Relaxed point defects in Li2CdSiTe2S2 (C2)

Each is one defect in a periodic cell, named by the atoms that it adds and removes. Nearby atoms may have rearranged, and its site needn't be the most stable one. Unless it was free, the lattice is the bulk crystal's, which may come from another functional.

One S vacancy (Cd6Li12S11Si6Te12, charge +2), loosely relaxed in r2SCAN:
47
Lattice="-4.0656 8.8457 -5.3021 4.0656 8.8457 5.3021 4.7862 0 -10.476" pbc="T T T"
Li 2.36 5.905 -12.224
Li 2.579 12.008 -11.967
Te 0.458 7.708 -11.35
Cd 4.809 8.944 -10.415
Te 2.65 4.727 -9.718
Te 2.658 10.634 -9.669
Li 0.755 8.861 -8.803
S -1.147 10.319 -8.477
S 5.306 7.33 -8.448
S 5.321 13.23 -8.436
Si 3.589 6.21 -7.882
Si 3.589 12.13 -7.849
S 1.874 7.32 -7.281
S 1.908 13.31 -7.285
Li 0.028 11.82 -6.954
Li -0.068 5.931 -6.866
Li 6.316 8.923 -6.939
Te 4.465 4.64 -6.104
Te -1.974 7.733 -6.031
Te 4.473 10.649 -6.024
Cd 2.337 8.958 -5.306
Cd 2.32 14.714 -5.159
Cd 2.368 3.049 -5.118
Te 6.73 7.632 -4.473
Te 0.266 4.769 -4.386
Te 0.26 10.745 -4.438
Li 4.742 5.83 -3.61
Li -1.229 8.72 -3.642
Li 4.815 11.773 -3.59
S 2.93 7.43 -3.304
S 2.976 13.253 -3.169
Si 1.211 0.346 -2.591
Si 1.266 6.292 -2.632
Si 1.24 12.159 -2.589
Si 7.123 8.733 -2.383
S -0.419 13.374 -2.036
S -0.458 7.34 -1.927
S 5.888 10.303 -1.916
Li 3.872 8.865 -1.609
Te 2.278 4.85 -0.83
Te 2.099 10.674 -0.755
Cd -0.061 3.45 -0.544
Cd 0.105 14.767 0.056
Te 4.385 7.729 0.864
Li 2.475 5.962 1.684
Li 2.435 11.782 1.696
S 3.533 10.284 3.311

One S vacancy (Cd6Li12S11Si6Te12, charge -2), loosely relaxed in r2SCAN:
47
Lattice="-4.0656 8.8457 -5.3021 4.0656 8.8457 5.3021 4.7862 0 -10.476" pbc="T T T"
Li 2.359 11.894 -12.321
Li 2.345 5.911 -12.056
Te 0.373 7.63 -11.283
Cd 4.743 8.832 -10.485
Cd 4.737 14.893 -10.461
Te 2.674 10.66 -9.775
Te 2.874 4.611 -9.694
Cd 5.377 2.536 -9.637
Li 0.77 8.86 -8.913
S -1.169 10.306 -8.539
S 5.299 13.294 -8.481
S 5.279 7.347 -8.429
Si 3.663 0.501 -7.868
Si 3.564 6.17 -7.895
Si 3.597 12.14 -7.915
S 1.88 7.365 -7.314
S 1.869 13.228 -7.292
Li -0.08 5.978 -6.958
Li 6.504 8.867 -6.873
Li -0.17 11.895 -6.949
Te -1.966 7.759 -6.051
Te 4.553 10.675 -6.108
Te 4.466 4.698 -6.019
Cd 2.302 2.969 -5.293
Cd 2.432 8.981 -5.349
Cd 2.397 14.752 -5.213
Te 0.274 4.804 -4.513
Te 0.337 10.669 -4.487
Te 6.699 7.709 -4.394
Li 4.811 5.943 -3.56
Li -1.75 9.097 -3.646
Li 4.921 11.828 -3.556
S 2.894 7.463 -3.329
S 2.932 13.205 -3.178
Si 1.201 6.32 -2.693
Si 1.155 0.368 -2.615
Si 1.203 12.106 -2.595
S -0.563 7.44 -2.131
S -0.466 13.299 -2.016
S 5.79 10.259 -1.925
Li 3.934 8.823 -1.583
Te 2.015 4.845 -0.892
Te 2.054 10.623 -0.729
Te 4.331 7.646 0.892
Li 2.376 5.852 1.622
Li 2.507 11.847 1.769
S 3.611 10.371 3.358

One S vacancy (Cd6Li12S11Si6Te12, charge +1, atomic moments summing to 0.5 μB), loosely relaxed in r2SCAN:
47
Lattice="-4.0656 8.8457 -5.3021 4.0656 8.8457 5.3021 4.7862 0 -10.476" pbc="T T T"
Li 2.303 5.94 -12.19
Li 2.536 11.974 -11.983
Te 0.451 7.739 -11.353
Cd 4.786 8.927 -10.426
Cd 4.788 14.839 -10.419
Te 2.651 4.717 -9.706
Te 2.656 10.627 -9.661
Li 0.742 8.839 -8.844
S -1.157 10.328 -8.492
S 5.307 13.249 -8.45
S 5.295 7.327 -8.45
Si 3.437 0.273 -7.863
Si 3.585 6.203 -7.871
Si 3.59 12.135 -7.849
S 1.868 7.318 -7.275
S 1.9 13.287 -7.257
Li -0.081 5.92 -6.864
Li 6.358 8.853 -6.866
Li 0.008 11.812 -6.946
Te 4.468 4.651 -6.081
Te -1.981 7.73 -6.029
Te 4.491 10.648 -6.03
Cd 2.365 8.944 -5.294
Cd 2.333 2.981 -5.229
Cd 2.417 14.793 -5.196
Te 0.268 4.741 -4.399
Te 6.688 7.659 -4.426
Te 0.261 10.707 -4.427
Li 4.79 5.856 -3.586
Li -1.328 8.739 -3.615
Li 4.827 11.765 -3.55
S 2.918 7.399 -3.288
S 2.956 13.251 -3.178
Si 1.216 0.343 -2.596
Si 1.248 6.26 -2.637
Si 1.236 12.145 -2.586
S -0.434 13.339 -2.013
S -0.474 7.322 -1.949
S 5.834 10.282 -1.928
Li 3.952 8.823 -1.607
Te 2.246 4.831 -0.806
Te 2.106 10.637 -0.768
Cd -0.066 3.395 -0.492
Te 4.381 7.703 0.884
Li 2.472 5.948 1.714
Li 2.411 11.783 1.684
S 3.532 10.283 3.297

One S vacancy (Cd6Li12S11Si6Te12, charge -1, atomic moments summing to 0.5 μB), loosely relaxed in r2SCAN:
47
Lattice="-4.0656 8.8457 -5.3021 4.0656 8.8457 5.3021 4.7862 0 -10.476" pbc="T T T"
Li 2.416 11.931 -12.271
Li 2.352 5.911 -12.119
Te 0.472 7.805 -11.469
Cd 4.774 8.886 -10.49
Cd 4.757 14.869 -10.44
Te 2.677 10.678 -9.76
Cd 4.994 2.525 -9.742
Te 2.792 4.656 -9.715
Li 0.786 8.858 -8.937
S 5.277 7.36 -8.455
S -1.146 10.305 -8.518
S 5.306 13.269 -8.461
Si 3.604 0.531 -8.071
Si 3.568 6.191 -7.899
Si 3.586 12.141 -7.89
S 1.87 7.357 -7.301
S 1.881 13.264 -7.265
Li -0.07 5.94 -6.911
Li 6.447 8.881 -6.897
Li -0.119 11.874 -6.907
Te 4.474 4.692 -6.057
Te 4.481 10.641 -6.074
Te -1.964 7.741 -6.023
Cd 2.345 2.951 -5.286
Cd 2.376 8.907 -5.258
Cd 2.481 14.885 -5.286
Te 0.299 4.744 -4.469
Te 6.663 7.673 -4.458
Te 0.287 10.656 -4.425
Li 4.812 5.894 -3.57
Li -1.652 8.918 -3.568
Li 4.846 11.859 -3.585
S 2.904 7.367 -3.238
S 2.915 13.284 -3.229
Si 1.184 0.377 -2.575
Si 1.214 6.209 -2.608
Si 1.211 12.159 -2.609
S -0.515 7.366 -2.056
S 5.838 10.31 -2.003
S -0.466 13.341 -2.027
Li 3.973 8.856 -1.615
Te 1.995 4.719 -0.781
Te 2.089 10.667 -0.757
Te 4.382 7.711 0.881
Li 2.433 5.928 1.622
Li 2.503 11.823 1.784
S 3.607 10.353 3.416

One Te vacancy (Cd6Li12S12Si6Te11, charge +2), loosely relaxed in r2SCAN:
47
Lattice="-4.0656 8.8457 -5.3021 4.0656 8.8457 5.3021 4.7862 0 -10.476" pbc="T T T"
S 1.215 10.361 -13.715
Li 2.349 5.922 -12.205
Li 2.517 11.672 -12.152
Te 0.438 7.699 -11.33
Cd 4.809 14.797 -10.435
Te 2.703 4.69 -9.665
Te 2.675 10.648 -9.663
Li 0.754 8.867 -8.862
S 5.312 7.373 -8.483
Si 3.421 6.592 -8.364
S -1.159 10.238 -8.41
S 5.328 13.245 -8.449
Si 3.599 0.322 -7.858
Si 3.627 12.128 -7.839
S 1.898 13.227 -7.255
S 1.916 7.383 -7.215
Li -0.076 5.929 -6.996
Li 6.407 8.924 -6.851
Li -0.016 11.799 -6.907
Te -1.937 7.659 -6.01
Te 4.55 10.683 -5.99
Cd 2.361 14.839 -5.268
Cd 2.435 9.06 -5.14
Cd 1.833 2.545 -5.041
Te 0.331 4.783 -4.514
Te 6.763 7.695 -4.423
Te 0.242 10.665 -4.414
Li -1.652 8.866 -3.566
Li 4.709 11.831 -3.506
Li 4.943 5.984 -3.377
S 2.952 7.324 -3.293
S 2.857 13.317 -3.244
Si 1.243 6.218 -2.636
Si 1.167 12.183 -2.624
Si 1.191 0.256 -2.523
S -0.472 7.338 -2.031
S 5.942 10.325 -2.016
S -0.55 13.299 -2.001
Li 4.006 8.855 -1.687
Te 2.168 4.754 -0.817
Te 2.168 10.706 -0.823
Cd 0.049 9.022 -0.135
Cd 0.146 2.981 -0.045
Te 4.342 7.747 0.854
Li 2.505 5.905 1.628
Li 2.476 11.835 1.689
S 3.57 10.305 3.292

One Te vacancy (Cd6Li12S12Si6Te11, charge +1, atomic moments summing to 0.5 μB), loosely relaxed in r2SCAN:
47
Lattice="-4.0656 8.8457 -5.3021 4.0656 8.8457 5.3021 4.7862 0 -10.476" pbc="T T T"
S 1.218 10.339 -13.717
Li 2.532 11.663 -12.173
Li 2.376 5.876 -12.133
Te 0.437 7.698 -11.325
Cd 4.79 14.788 -10.435
Te 2.708 4.701 -9.666
Te 2.698 10.675 -9.671
Li 0.8 8.859 -8.824
Si 3.316 6.946 -8.728
S 5.376 7.38 -8.421
S -1.157 10.223 -8.409
S 5.32 13.258 -8.438
Si 3.599 0.312 -7.85
Si 3.623 12.132 -7.832
S 1.887 13.233 -7.251
S 1.875 7.373 -7.219
Li -0.039 5.932 -6.99
Li 6.38 8.933 -6.862
Li -0.013 11.782 -6.896
Te -1.945 7.643 -6
Te 4.519 10.684 -5.978
Cd 2.378 14.833 -5.261
Cd 2.406 8.98 -5.25
Cd 1.804 2.521 -5.036
Te 0.325 4.761 -4.493
Te 6.757 7.701 -4.423
Te 0.26 10.647 -4.407
Li -1.64 8.853 -3.55
Li 4.773 11.871 -3.527
Li 4.937 5.983 -3.387
S 2.949 7.317 -3.295
S 2.87 13.309 -3.235
Si 1.249 6.207 -2.627
Si 1.183 12.168 -2.622
Si 1.189 0.25 -2.51
S -0.451 7.335 -2.019
S 5.932 10.307 -2.013
S -0.537 13.295 -2.019
Li 3.987 8.85 -1.691
Te 2.176 4.731 -0.82
Te 2.166 10.704 -0.805
Cd 0.067 3.035 -0.012
Cd 0.118 8.938 -0.019
Te 4.357 7.73 0.862
Li 2.468 5.916 1.625
Li 2.46 11.826 1.722
S 3.574 10.298 3.315

One Si vacancy (Cd6Li12S12Si5Te12, charge -4), loosely relaxed in r2SCAN:
47
Lattice="-4.0656 8.8457 -5.3021 4.0656 8.8457 5.3021 4.7862 0 -10.476" pbc="T T T"
S 1.608 10.33 -13.58
Li 2.177 6.018 -12.051
Li 2.372 11.88 -12.141
Te 0.439 7.823 -11.274
Cd 4.534 8.866 -10.488
Cd 4.571 14.948 -10.518
Cd 4.923 2.76 -10.153
Te 2.787 4.674 -9.722
Te 2.565 10.696 -9.621
Li 0.695 8.775 -8.841
S 5.256 7.341 -8.484
S -1.194 10.358 -8.549
S 5.28 13.328 -8.495
Si 3.59 6.151 -7.858
Si 3.59 12.193 -7.859
S 1.924 7.342 -7.233
S 1.899 13.328 -7.225
Li -0.046 11.871 -6.974
Li -0.038 5.918 -6.933
Li 6.486 8.774 -6.876
Te -1.945 7.688 -6.127
Te 4.616 10.698 -6.099
Te 4.397 4.674 -5.995
Cd 2.259 2.761 -5.565
Cd 2.648 8.865 -5.229
Cd 2.605 14.944 -5.196
Te 0.321 4.728 -4.471
Te 0.48 10.596 -4.544
Te 6.749 7.818 -4.444
Li 5.003 6.019 -3.667
Li -1.511 8.936 -3.702
Li 4.81 11.881 -3.576
S 2.925 7.322 -3.165
S 2.879 13.247 -3.169
Si 1.197 0.364 -2.62
Si 1.197 6.187 -2.62
Si 1.196 12.078 -2.619
S -0.532 7.323 -2.076
S 5.573 10.33 -2.137
S -0.485 13.249 -2.069
Li 3.906 8.937 -1.541
Te 2.074 4.728 -0.77
Te 1.916 10.596 -0.696
Te 4.337 7.691 0.887
Li 2.433 5.918 1.692
Li 2.439 11.872 1.733
S 3.587 10.358 3.308

One Si vacancy (Cd6Li12S12Si5Te12, charge -3, atomic moments summing to 0.6 μB), relaxed in r2SCAN:
47
Lattice="-4.0656 8.8457 -5.3021 4.0656 8.8457 5.3021 4.7862 0 -10.476" pbc="T T T"
S 1.531 10.403 -13.581
Li 2.237 5.968 -12.152
Li 2.358 11.943 -12.161
Te 0.303 7.738 -11.642
Cd 4.7 8.884 -10.471
Cd 4.644 14.851 -10.421
Cd 4.926 2.838 -10.185
Te 2.78 4.766 -9.739
Te 2.622 10.634 -9.713
Li 0.662 8.773 -9.076
S -1.193 10.303 -8.579
S 5.298 13.18 -8.459
S 5.303 7.39 -8.4
Si 3.59 6.214 -7.859
Si 3.59 12.051 -7.859
S 1.877 7.391 -7.317
S 1.883 13.181 -7.258
Li -0.098 11.799 -6.98
Li -0.044 5.933 -6.906
Li 6.519 8.773 -6.642
Te -1.958 7.679 -6.086
Te 4.403 4.766 -5.978
Te 4.559 10.635 -6.004
Cd 2.256 2.837 -5.533
Cd 2.537 14.851 -5.295
Cd 2.48 8.885 -5.246
Te 0.397 10.644 -4.503
Te 0.303 4.748 -4.447
Te 6.877 7.737 -4.076
Li 4.943 5.968 -3.564
Li -1.577 8.979 -3.647
Li 4.823 11.944 -3.556
S 2.912 7.365 -3.194
S 2.878 13.304 -3.198
Si 1.197 0.313 -2.621
Si 1.197 6.226 -2.621
Si 1.197 12.134 -2.621
S 5.648 10.403 -2.136
S -0.519 7.365 -2.048
S -0.484 13.305 -2.042
Li 3.97 8.979 -1.594
Te 2.091 4.748 -0.795
Te 1.996 10.644 -0.739
Te 4.353 7.679 0.845
Li 2.438 5.933 1.665
Li 2.493 11.8 1.739
S 3.588 10.303 3.338

One interstitial S atom (Cd6Li12S13Si6Te12, charge -2), loosely relaxed in r2SCAN:
49
Lattice="-4.0656 8.8457 -5.3021 4.0656 8.8457 5.3021 4.7862 0 -10.476" pbc="T T T"
S 1.163 10.282 -13.723
Li 2.458 11.875 -12.301
Li 2.211 5.809 -12.177
Te 0.426 7.704 -11.319
Cd 4.751 2.922 -10.472
Cd 4.751 8.903 -10.477
Te 2.699 10.745 -9.762
Te 2.753 4.813 -9.619
Li 0.885 8.908 -8.879
S 5.166 13.723 -8.822
S -1.037 10.313 -8.523
S 5.357 7.39 -8.432
Si 3.724 12.361 -8.066
Si 3.508 0.351 -7.821
Si 3.657 6.272 -7.79
S 1.931 7.433 -7.227
S 1.928 13.251 -7.248
Li 6.505 8.913 -6.97
Li 0.024 11.765 -6.877
Li -0.022 6.021 -6.785
Te 5.152 11.141 -6.51
Te -2.017 7.724 -6.099
Te 4.556 4.756 -5.992
Cd 2.439 3.047 -5.179
Cd 2.401 14.798 -5.195
Cd 1.849 8.716 -5.01
Te 0.22 4.648 -4.409
Te 6.601 7.836 -4.423
Te -0.197 10.579 -4.427
S 3.09 10.573 -3.94
Li 4.849 11.981 -3.556
Li 4.865 5.929 -3.494
Li -1.857 8.668 -3.488
S 2.797 7.168 -3.145
S 2.909 13.519 -3.069
Si 1.531 11.809 -2.902
Si 1.294 0.326 -2.695
Si 1.115 6.069 -2.534
S -0.426 13.205 -2.289
Li 3.768 9.228 -2.055
S -0.584 7.237 -1.953
S 5.959 10.387 -1.876
Te 2.082 4.645 -0.727
Te 1.99 10.703 -0.623
Cd -0.243 14.929 -0.492
Te 4.418 7.806 0.705
Li 2.584 5.966 1.617
Li 2.112 11.936 1.832
S 3.674 10.313 3.187

One interstitial S atom (Cd6Li12S13Si6Te12, charge -1, atomic moments summing to 0.6 μB), loosely relaxed in r2SCAN:
49
Lattice="-4.0656 8.8457 -5.3021 4.0656 8.8457 5.3021 4.7862 0 -10.476" pbc="T T T"
S 1.226 10.291 -13.729
Li 2.46 11.866 -12.275
Li 2.244 5.852 -12.167
Te 0.451 7.701 -11.297
Cd 4.76 8.914 -10.504
Cd 4.73 2.941 -10.444
Te 2.687 10.719 -9.744
Te 2.726 4.806 -9.629
Li 0.807 8.93 -8.854
S 5.249 13.51 -8.714
S -1.134 10.348 -8.529
S 5.35 7.427 -8.445
Si 3.638 12.308 -8.015
Si 3.583 0.354 -7.805
Si 3.652 6.293 -7.829
S 1.917 7.432 -7.259
S 1.88 13.293 -7.281
Li -0.059 6.042 -6.855
Li 6.392 8.922 -6.86
Li -0.042 11.831 -6.948
Te 4.844 11.057 -6.256
Te -2.028 7.764 -6.134
Te 4.586 4.789 -6.033
Cd 2.362 14.884 -5.258
Cd 2.466 3.101 -5.196
Cd 1.891 8.667 -5.036
Te 0.224 4.687 -4.459
Te -0.088 10.625 -4.515
Te 6.689 7.785 -4.383
S 3.235 10.476 -3.952
Li 4.855 5.938 -3.556
Li -1.766 8.728 -3.543
Li 4.873 12.015 -3.355
S 2.804 7.143 -3.157
S 2.899 13.523 -3.177
Si 1.434 11.946 -2.903
Si 1.194 0.37 -2.705
Si 1.106 6.071 -2.543
S -0.4 13.2 -2.238
S -0.581 7.264 -1.984
Li 3.943 9.079 -2.011
S 6.026 10.374 -1.854
Te 2.048 10.639 -0.793
Te 2.044 4.654 -0.714
Cd -0.123 14.862 -0.349
Te 4.343 7.823 0.702
Li 2.549 5.967 1.653
Li 2.273 11.845 1.687
S 3.55 10.337 3.216

One interstitial Te atom (Cd6Li12S12Si6Te13, charge -2), relaxed in r2SCAN:
49
Lattice="-4.0656 8.8457 -5.3021 4.0656 8.8457 5.3021 4.7862 0 -10.476" pbc="T T T"
S 1.819 9.793 -13.838
Li 2.116 11.679 -12.35
Li 2.155 6.022 -12.24
Te 0.289 7.944 -11.549
Cd 4.686 14.858 -10.585
Cd 4.604 8.85 -10.422
Te 2.531 10.656 -9.729
Te 1.887 5.863 -9.478
Te 3.287 2.971 -9.108
Li 0.877 8.601 -8.837
S -1.113 10.132 -8.609
S 5.251 13.308 -8.569
S 5.219 7.385 -8.366
Si 3.593 0.656 -8.181
Si 3.554 12.15 -7.953
Si 3.406 6.491 -7.616
S 1.882 13.287 -7.304
Li 0.186 5.956 -7.08
Li 0.077 11.674 -7.079
Li 6.415 8.941 -6.922
S 1.94 7.746 -6.735
Te -1.911 7.506 -6.23
Te 4.661 10.895 -6.088
Te 4.36 4.78 -5.952
Cd 2.293 2.821 -5.363
Cd 2.506 14.858 -5.289
Cd 2.775 9.201 -4.878
Te 0.321 4.731 -4.491
Te 6.699 7.758 -4.538
Te 0.397 10.629 -4.484
Li -1.125 8.503 -3.784
Li 4.891 6.006 -3.548
Li 4.707 11.757 -3.344
S 2.779 13.222 -3.151
S 2.946 7.347 -3.055
Si 1.245 0.148 -2.749
Si 1.265 6.115 -2.604
Si 1.074 12.105 -2.579
S -0.685 13.16 -2.008
S -0.457 7.168 -1.93
S 5.555 10.038 -1.812
Li 3.716 8.768 -1.332
Te 2.311 4.66 -0.833
Te 1.9 10.639 -0.682
Cd 0.725 2.465 -0.124
Te 4.281 7.424 0.891
Li 2.229 5.79 1.731
Li 2.449 11.871 1.734
S 3.676 10.203 3.123

One interstitial Te atom (Cd6Li12S12Si6Te13, charge -1, atomic moments summing to 0.6 μB), loosely relaxed in r2SCAN:
49
Lattice="-4.0656 8.8457 -5.3021 4.0656 8.8457 5.3021 4.7862 0 -10.476" pbc="T T T"
S 1.715 9.851 -13.756
Li 2.131 11.753 -12.281
Li 2.2 5.992 -12.238
Te 0.304 7.823 -11.472
Cd 4.685 14.859 -10.517
Cd 4.664 8.889 -10.443
Te 2.596 10.654 -9.707
Te 1.981 5.533 -9.479
Te 3.509 3.043 -9.177
Li 0.808 8.727 -8.897
S -1.142 10.164 -8.593
S 5.283 13.281 -8.53
S 5.204 7.373 -8.396
Si 3.569 0.627 -8.072
Si 3.585 12.138 -7.915
Si 3.414 6.472 -7.631
S 1.896 13.259 -7.292
Li 0.112 5.922 -7.067
Li 0.085 11.676 -7.074
S 1.847 7.709 -6.915
Li 6.395 8.906 -6.896
Te -1.937 7.536 -6.218
Te 4.587 10.799 -6.045
Te 4.375 4.841 -5.916
Cd 2.323 2.925 -5.275
Cd 2.474 14.793 -5.261
Cd 2.586 9.17 -5.006
Te 0.291 4.757 -4.487
Te 6.697 7.783 -4.455
Te 0.296 10.653 -4.463
Li -1.215 8.518 -3.743
Li 4.861 6.024 -3.478
Li 4.741 11.75 -3.382
S 2.784 13.198 -3.16
S 2.9 7.405 -3.144
Si 1.224 0.138 -2.774
Si 1.25 6.16 -2.626
Si 1.063 12.113 -2.565
S -0.673 13.198 -1.98
S -0.47 7.196 -1.917
S 5.684 10.123 -1.777
Li 3.806 8.78 -1.427
Te 2.326 4.7 -0.884
Te 1.965 10.637 -0.715
Cd 0.851 2.424 -0.251
Te 4.275 7.447 0.843
Li 2.233 5.783 1.71
Li 2.461 11.852 1.715
S 3.647 10.177 3.11

One interstitial Cd atom (Cd7Li12S12Si6Te12, charge +1, atomic moments summing to 0.6 μB), loosely relaxed in r2SCAN:
49
Lattice="-4.0656 8.8457 -5.3021 4.0656 8.8457 5.3021 4.7862 0 -10.476" pbc="T T T"
S 1.229 10.381 -13.812
Li 2.387 5.895 -12.167
Li 2.269 11.835 -12.187
Te 0.524 7.764 -11.373
Cd 4.731 3.127 -10.499
Cd 4.775 14.887 -10.091
Te 2.759 10.607 -9.761
Te 2.656 4.837 -9.678
Li 0.785 8.951 -8.88
S -1.076 10.465 -8.517
S 5.337 7.418 -8.425
S 5.342 13.16 -8.356
Si 3.609 0.415 -7.867
Si 3.609 6.298 -7.864
Si 3.609 12.013 -7.866
S 1.877 13.162 -7.374
S 1.881 7.417 -7.304
Li 0.071 5.903 -6.895
Li -0.057 11.84 -6.861
Li 6.435 8.95 -6.849
Te 4.562 4.833 -6.054
Te 4.463 10.606 -5.974
Te -1.934 7.745 -5.857
Cd 2.446 14.889 -5.641
Cd 2.487 3.122 -5.23
Cd 2.352 8.87 -5.242
Te 0.313 4.738 -4.475
Te 6.695 7.763 -4.36
Te 0.213 10.56 -4.443
Li 4.828 5.895 -3.565
Li 4.951 11.835 -3.546
S 2.907 7.31 -3.271
Li -1.665 8.886 -3.345
S 2.869 13.179 -3.32
Si 1.217 0.556 -2.625
Si 1.214 6.196 -2.628
Si 1.215 11.938 -2.627
Cd 1.216 15.043 -2.631
S -0.478 7.311 -1.986
Li 4.092 8.887 -1.912
S 5.987 10.379 -1.922
S -0.436 13.181 -1.932
Te 2.116 4.743 -0.778
Te 2.208 10.556 -0.808
Cd 0.074 8.865 -0.011
Te 4.371 7.749 0.599
Li 2.363 5.908 1.64
Li 2.489 11.834 1.609
S 3.51 10.464 3.267

One interstitial Si atom (Cd6Li12S12Si7Te12, charge +4), loosely relaxed in r2SCAN:
49
Lattice="-4.0656 8.8457 -5.3021 4.0656 8.8457 5.3021 4.7862 0 -10.476" pbc="T T T"
S 1.314 10.319 -13.834
Li 2.464 5.891 -12.186
Li 2.208 11.811 -12.174
Te 0.66 7.792 -11.353
Te 2.703 4.79 -9.718
Te 2.677 10.658 -9.701
Li 0.723 8.947 -8.84
S -1.242 10.284 -8.578
S 5.416 13.228 -8.478
S 5.289 7.45 -8.403
Si 3.759 12.069 -8.02
Si 3.687 0.369 -7.865
Si 3.622 6.237 -7.879
S 1.873 7.381 -7.404
Li -0.292 11.88 -7.146
Li 0.075 5.931 -6.971
S 2.09 13.192 -7
Li 6.714 8.536 -6.777
Te -1.954 7.599 -6.244
Te 4.503 4.812 -6
Te 4.375 10.616 -5.922
Cd 2.396 3.077 -5.24
Cd 2.388 8.395 -5.24
Si 2.394 11.988 -5.242
Cd 2.396 15.586 -5.241
Te 0.407 10.62 -4.559
Te 0.288 4.812 -4.484
Te 6.747 7.604 -4.238
Li -1.919 8.534 -3.705
Li 4.715 5.939 -3.518
S 2.7 13.192 -3.487
Li 5.094 11.872 -3.345
S 2.915 7.384 -3.076
Si 1.106 0.371 -2.613
Si 1.168 6.235 -2.6
Si 1.032 12.074 -2.462
S -0.497 7.45 -2.075
S -0.626 13.229 -2.001
S 6.035 10.282 -1.902
Li 4.066 8.95 -1.641
Te 2.094 4.789 -0.761
Te 2.109 10.658 -0.781
Cd 0.004 3.051 0
Cd 0.003 8.882 -0.001
Cd 0.003 14.808 -0.002
Te 4.127 7.796 0.875
Li 2.328 5.891 1.706
Li 2.582 11.81 1.694
S 3.48 10.322 3.357

One interstitial Si atom (Cd6Li12S12Si7Te12, charge +3, atomic moments summing to 0.5 μB), loosely relaxed in r2SCAN:
49
Lattice="-4.0656 8.8457 -5.3021 4.0656 8.8457 5.3021 4.7862 0 -10.476" pbc="T T T"
S 1.281 10.321 -13.821
Li 2.426 5.895 -12.17
Li 2.239 11.809 -12.18
Te 0.624 7.793 -11.348
Te 2.689 4.768 -9.709
Te 2.678 10.662 -9.709
Li 0.751 8.929 -8.827
S -1.213 10.292 -8.577
S 5.409 13.258 -8.492
S 5.294 7.407 -8.429
Si 3.75 12.094 -8.007
Si 3.651 0.369 -7.864
Si 3.615 6.223 -7.878
S 1.876 7.357 -7.365
Li -0.253 11.833 -7.076
S 2.069 13.226 -7.065
Li 0.051 5.918 -6.956
Li 6.634 8.623 -6.813
Te -1.942 7.634 -6.208
Te 4.507 4.789 -6.008
Te 4.467 10.582 -5.988
Cd 2.395 3.075 -5.24
Cd 2.392 8.541 -5.24
Si 2.395 11.988 -5.241
Cd 2.394 15.436 -5.24
Te 0.282 4.79 -4.473
Te 0.321 10.584 -4.495
Te 6.736 7.632 -4.273
Li -1.841 8.622 -3.667
Li 4.739 5.922 -3.528
Li 5.048 11.83 -3.41
S 2.721 13.226 -3.417
S 2.913 7.358 -3.116
Si 1.139 0.37 -2.616
Si 1.174 6.223 -2.604
Si 1.04 12.094 -2.474
S -0.504 7.406 -2.05
S -0.618 13.259 -1.989
S 6.005 10.293 -1.903
Li 4.04 8.929 -1.655
Te 2.105 4.77 -0.773
Te 2.115 10.662 -0.772
Cd 0.004 3.053 -0.001
Cd 0.002 8.886 -0.002
Cd 0.003 14.844 -0.003
Te 4.167 7.795 0.866
Li 2.364 5.897 1.689
Li 2.552 11.808 1.7
S 3.511 10.322 3.342

S in place of one Li atom (Cd6Li11S13Si6Te12, charge +1), loosely relaxed in r2SCAN:
48
Lattice="-4.0656 8.8457 -5.3021 4.0656 8.8457 5.3021 4.7862 0 -10.476" pbc="T T T"
S 0.997 10.217 -14.02
Li 2.388 6.11 -12.26
Li 2.48 11.631 -12.307
Te 0.399 7.729 -11.309
Cd 4.435 14.559 -10.411
Te 2.64 4.846 -9.733
Te 2.717 10.658 -9.676
Li 0.832 8.887 -8.816
S 5.319 7.385 -8.443
S -1.128 10.326 -8.443
S 5.297 13.297 -8.393
Si 3.615 6.247 -7.868
Si 3.616 12.115 -7.809
S 1.937 7.393 -7.203
S 1.908 13.247 -7.222
Li 6.382 8.901 -6.88
Li 0.055 11.767 -6.795
Li 0.076 5.976 -6.713
Te 4.574 4.621 -6.162
Te -2.318 7.641 -6.101
Te 4.56 10.693 -5.97
Cd 2.44 3.016 -5.211
Cd 2.497 8.926 -5.155
Cd 2.441 14.762 -5.202
Te 6.575 7.633 -4.423
Te 0.424 10.64 -4.351
Te 0.379 4.744 -4.349
S -2.415 8.715 -3.864
Li 4.811 5.727 -3.6
Li 4.82 11.916 -3.518
S 3.048 7.313 -3.197
S 2.951 13.429 -3.047
Si 1.15 0.465 -2.682
Si 1.296 12.146 -2.58
Si 1.336 6.235 -2.541
Si 7.45 9.029 -2.547
S -0.506 13.194 -2.061
S -0.336 7.362 -1.984
S 5.9 10.328 -1.955
Li 3.987 8.86 -1.587
Te 2.288 4.771 -0.707
Te 2.183 10.705 -0.713
Cd -0.041 3.334 -0.267
Cd 0.067 8.946 -0.014
Te 4.384 7.687 0.916
Li 2.432 11.907 1.689
Li 2.435 5.933 1.77
S 3.512 10.385 3.265

S in place of one Li atom (Cd6Li11S13Si6Te12, charge +3), loosely relaxed in r2SCAN:
48
Lattice="-4.0656 8.8457 -5.3021 4.0656 8.8457 5.3021 4.7862 0 -10.476" pbc="T T T"
S 1.073 10.335 -13.998
Li 2.351 6.107 -12.297
Li 2.255 11.588 -12.302
Te 0.461 7.84 -11.41
Cd 4.572 3.196 -10.458
Cd 4.448 14.66 -10.415
Cd 4.741 9.177 -10.172
Te 2.528 4.936 -9.794
Te 2.527 10.744 -9.654
Li 0.696 8.9 -8.857
S -1.194 10.482 -8.585
S 5.275 7.401 -8.455
S 5.185 13.329 -8.396
Si 3.506 0.378 -7.968
Si 3.542 6.276 -7.927
Si 3.521 12.121 -7.805
S 1.86 7.418 -7.285
S 1.798 13.179 -7.098
Li 0.096 5.838 -7.026
Li 6.438 8.868 -6.903
Li -0.219 11.844 -6.87
Te -2.238 7.517 -6.533
Te 4.522 4.733 -6.185
Te 4.586 10.686 -6.043
Cd 2.359 3.133 -5.4
Cd 2.806 8.689 -5.328
Cd 2.692 14.748 -5.308
Te 0.236 4.846 -4.487
Te 6.614 7.701 -4.442
Te 0.575 10.391 -4.37
Li 4.956 5.712 -3.598
Li 4.904 11.818 -3.57
S 3.101 7.218 -3.251
S -0.985 8.806 -3.338
S 2.894 13.143 -3.198
Si 1.374 6.146 -2.702
Si 1.136 0.715 -2.618
Si 1.249 12.045 -2.449
S 5.852 10.296 -1.961
S -0.544 13.064 -2.003
S -0.193 7.498 -1.916
Li 3.961 8.878 -1.774
Te 2.044 4.82 -0.699
Te 2.192 10.615 -0.614
Te 4.596 7.384 1.512
Li 2.356 12.007 1.72
Li 2.218 5.772 1.87
S 3.446 10.494 3.242
